Relaxed structures: R-3m NaInSe2(10-14) on R-3m NaInS2(10-14)

1 cell of NaInSe2(10-14) on 1 of NaInS2(10-14), with [1-210] along [1-210]; the film is strained by −4.3% and −4.7% in the plane and +3.2% along its normal. The learned potential PET-MAD placed the film on the substrate, for up to three pairs of terminations. DFT then relaxed up to 6 Å on each side of the interface, with the rest of the substrate held and the rest of the film rigid, and the same atoms of each slab alone.

The interface (15 In, 15 Na, 14 S and 16 Se atoms), relaxed in r2SCAN+rVV10:
60
Lattice="3.8076 0 0 0 7.9018 0 0 0 53.76" pbc="T T F"
S 1.908 6.941 6.657
Na 0.003 4.764 6.817
S 1.902 2.556 6.956
In 0.003 0.693 7.092
S 0 0.837 9.628
In 1.904 2.686 9.605
Na 1.904 6.601 9.566
S 0 4.488 9.697
S 1.904 2.686 12.264
Na 0 0.563 12.363
In 0 4.514 12.363
S 1.904 6.342 12.462
S 0 4.521 15.004
Na 1.904 2.398 15.103
In 1.904 6.348 15.103
S 0 0.275 15.202
S 1.904 6.355 17.744
In 0 0.281 17.843
Na 0 4.232 17.843
S 1.904 2.109 17.942
S 0.001 0.298 20.48
In 1.905 2.125 20.587
Na 1.905 6.074 20.595
S 0.001 3.95 20.673
S 1.906 2.143 23.223
Na 0.001 0.012 23.308
In 0.002 3.972 23.312
S 1.906 5.785 23.441
Na 1.908 1.861 26.128
Se 0.004 3.928 26.089
In 1.907 5.824 26.134
Se 0.004 7.701 26.261
Se 1.908 5.784 28.991
Na 0.005 3.716 29.129
In 0.005 7.667 29.111
Se 1.908 1.647 29.193
Se 0.004 7.643 31.949
In 1.908 1.609 32.045
Na 1.908 5.562 32.048
Se 0.005 3.478 32.148
Se 1.908 1.563 34.909
In 0.004 3.431 35.005
Na 0.004 7.384 35.008
Se 1.909 5.3 35.108
Se 0.004 3.385 37.87
Na 1.908 1.304 37.969
In 1.908 5.253 37.966
Se 0.005 7.122 38.068
Se 1.908 5.207 40.83
Na 0.004 3.126 40.929
In 0.004 7.075 40.926
Se 1.909 1.042 41.029
Se 0.006 2.932 43.84
Se 0.005 7.051 43.774
In 1.909 1.008 43.907
Na 1.909 5.009 44.002
In 0.005 3.022 46.535
Se 1.909 1.101 46.699
Na 0.005 6.861 46.826
Se 1.909 4.744 47.121

The strained slab of R-3m NaInSe2(10-14) alone (8 In, 8 Na and 16 Se atoms), relaxed in r2SCAN+rVV10:
32
Lattice="3.8076 0 0 0 7.9018 0 0 0 34.56" pbc="T T F"
Se 0.004 3.992 6.647
Na 1.908 1.875 6.92
Se 0.004 7.632 7.05
In 1.908 5.712 7.226
Na 0.004 3.714 9.758
Se 1.908 5.785 9.921
In 0.004 7.711 9.864
Se 1.908 1.674 9.983
Se 0.003 7.678 12.743
In 1.907 1.644 12.839
Na 1.907 5.597 12.842
Se 0.004 3.513 12.942
Se 1.907 1.598 15.703
In 0.004 3.465 15.799
Na 0.004 7.418 15.803
Se 1.908 5.335 15.902
Se 0.003 3.419 18.664
Na 1.907 1.338 18.763
In 1.907 5.287 18.76
Se 0.004 7.156 18.862
Se 1.907 5.241 21.624
Na 0.004 3.16 21.723
In 0.004 7.109 21.72
Se 1.908 1.076 21.823
Se 0.005 2.966 24.634
Se 0.004 7.085 24.568
In 1.908 1.043 24.701
Na 1.908 5.043 24.796
In 0.004 3.056 27.329
Se 1.909 1.135 27.492
Na 0.004 6.895 27.62
Se 1.908 4.778 27.915
